Relaxed structures from a DFT study of a free-standing (111) film of 5 cation layers cut from cubic (Fm-3m) HfO2; at +1.5% biaxial strain, bare

They can include metastable forms, forms that only their symmetry keeps from distorting, and reference structures, such as a clean host or a free molecule. Many lattices were held, and may come from another functional. Learned potentials proposed many of the starting structures, and made any amorphous part.

A bulk crystal (HfO2), relaxed in r2SCAN+rVV10 with the lattice of the film's plane held:
{"group": "R-3m", "cell": {"a": 3.617, "c": 8.576}, "sites": [["Hf", "3a", 0, 0, 0], ["O", "6c", 0, 0, 0.2518]]}

A film (20 Hf and 40 O atoms), relaxed in r2SCAN+rVV10:
60
Lattice="7.2343 0 0 3.6171 6.2651 0 0 0 27.8" pbc="T T F"
O 5.741 1.927 6.984
O 1.461 0.848 7.26
O 7.445 4.154 7.414
O 3.871 4.422 7.458
Hf 5.784 5.382 7.952
O 4.005 0.261 8.13
Hf 7.38 2.117 8.082
Hf 4.144 2.349 8.091
Hf 9.167 5.065 8.207
O 2.156 3.035 8.736
O 6.719 0.293 9.088
O 5.604 3.33 9.103
O 5.709 5.932 9.898
O 8.582 4.922 10.22
O 3.811 1.893 10.32
O 7.51 2.283 10.417
Hf 0.299 0.09 10.932
Hf 2.147 3.06 10.863
Hf 5.555 2.947 11.092
O 3.891 4.32 11.087
Hf 7.339 6.234 11.152
O 5.695 0.882 11.687
O 1.916 1.096 11.959
O 6.639 4.407 12.04
O 9.22 3.767 12.846
O 4.844 2.753 13.183
O 3.815 0.125 13.329
O 3.697 5.992 13.28
Hf 5.679 0.922 13.828
Hf 7.465 4.189 13.901
Hf 1.823 0.781 13.991
O 7.415 2.156 13.993
Hf 3.614 4.057 14.077
O 5.616 5.003 14.609
O 9.036 5.227 14.924
O 2.905 2.219 14.99
O 5.513 1.617 15.8
O 1.109 0.589 16.091
O 7.229 3.821 16.206
O 3.709 4.215 16.267
Hf 5.572 5.032 16.743
Hf 3.767 2.024 16.845
O 7.315 6.252 16.944
Hf 7.146 1.892 17.016
Hf 8.956 4.895 16.957
O 1.903 2.828 17.568
O 6.432 0.07 17.939
O 5.332 3.096 17.87
O 5.341 5.712 18.685
O 3.554 1.702 19.08
O 8.279 4.693 19.053
O 7.229 2.089 19.172
Hf 1.91 2.807 19.634
Hf 10.821 6.238 19.831
Hf 5.301 2.785 19.878
Hf 6.941 5.95 19.927
O 3.485 4.105 20.197
O 5.419 0.796 20.599
O 1.648 0.959 20.725
O 6.283 4.269 20.816

A film (20 Hf and 40 O atoms), relaxed in r2SCAN+rVV10 with its symmetry held:
60
Lattice="7.2343 0 0 3.6171 6.2651 0 0 0 26.9" pbc="T T F"
O 1.809 1.044 7.014
O 5.426 1.044 7.014
O 3.617 4.177 7.014
O 7.234 4.177 7.014
Hf 3.617 2.088 7.768
Hf 7.234 2.088 7.768
Hf 5.426 5.221 7.768
Hf 9.043 5.221 7.768
O 0 0 8.471
O 3.617 0 8.471
O 1.809 3.133 8.471
O 5.426 3.133 8.471
O 3.617 2.088 9.871
O 7.234 2.088 9.871
O 5.426 5.221 9.871
O 9.043 5.221 9.871
Hf 0 0 10.582
Hf 3.617 0 10.582
Hf 1.809 3.133 10.582
Hf 5.426 3.133 10.582
O 1.809 1.044 11.282
O 5.426 1.044 11.282
O 3.617 4.177 11.282
O 7.234 4.177 11.282
O 0 0 12.752
O 3.617 0 12.752
O 1.809 3.133 12.752
O 5.426 3.133 12.752
Hf 1.809 1.044 13.45
Hf 5.426 1.044 13.45
Hf 3.617 4.177 13.45
Hf 7.234 4.177 13.45
O 3.617 2.088 14.148
O 7.234 2.088 14.148
O 5.426 5.221 14.148
O 9.043 5.221 14.148
O 1.809 1.044 15.618
O 5.426 1.044 15.618
O 3.617 4.177 15.618
O 7.234 4.177 15.618
Hf 3.617 2.088 16.318
Hf 7.234 2.088 16.318
Hf 5.426 5.221 16.318
Hf 9.043 5.221 16.318
O 0 0 17.029
O 3.617 0 17.029
O 1.809 3.133 17.029
O 5.426 3.133 17.029
O 3.617 2.088 18.429
O 7.234 2.088 18.429
O 5.426 5.221 18.429
O 9.043 5.221 18.429
Hf 0 0 19.132
Hf 3.617 0 19.132
Hf 1.809 3.133 19.132
Hf 5.426 3.133 19.132
O 1.809 1.044 19.886
O 5.426 1.044 19.886
O 3.617 4.177 19.886
O 7.234 4.177 19.886

A film (20 Hf and 40 O atoms), relaxed in r2SCAN+rVV10:
60
Lattice="7.2343 0 0 3.6171 6.2651 0 0 0 27.5" pbc="T T F"
O 7.402 4.65 7
O 1.99 1.238 7.161
O 3.583 4.126 7.295
O 5.44 1.07 7.352
Hf 3.68 2.149 7.908
Hf 9.097 5.242 7.941
Hf 5.666 5.256 8.005
Hf 7.356 1.973 8.067
O 0.264 0.046 8.606
O 5.809 3.304 8.601
O 8.846 3.212 8.793
O 3.556 0.05 8.881
O 3.788 2.377 9.922
O 9.24 5.368 10.022
O 7.155 1.95 10.23
O 5.366 5.145 10.26
Hf 1.892 3.15 10.846
Hf 5.501 3.119 10.807
Hf 3.695 6.211 10.819
Hf 7.303 6.237 10.908
O 2.065 1.169 11.444
O 7.445 4.253 11.436
O 5.244 1.045 11.69
O 3.492 4.132 11.711
O 0.166 0.134 12.876
O 5.615 3.238 12.893
O 8.879 3.033 13.168
O 7.078 6.153 13.176
Hf 1.807 1.035 13.737
Hf 7.233 4.158 13.735
Hf 5.424 1.059 13.764
Hf 3.614 4.2 13.767
O 3.769 2.205 14.326
O 9.203 5.327 14.334
O 7.066 1.958 14.625
O 5.234 5.118 14.609
O 1.987 1.048 15.811
O 7.356 4.225 15.791
O 5.166 0.925 16.058
O 3.402 4.105 16.066
Hf 3.544 2.12 16.595
Hf 7.152 2.147 16.683
Hf 5.346 5.24 16.695
Hf 8.956 5.209 16.655
O 5.481 3.215 17.243
O 7.309 0.143 17.271
O 8.842 2.987 17.481
O 7.06 5.983 17.579
O 3.677 2.043 18.622
O 9.234 5.146 18.707
O 6.964 2.045 18.895
O 5.04 5.056 18.901
Hf 7.107 0.119 19.436
Hf 5.184 3.105 19.496
Hf 8.986 3.116 19.561
Hf 7.168 6.21 19.594
O 1.79 1.025 20.15
O 7.262 4.231 20.205
O 5.241 0.851 20.343
O 3.445 3.712 20.5
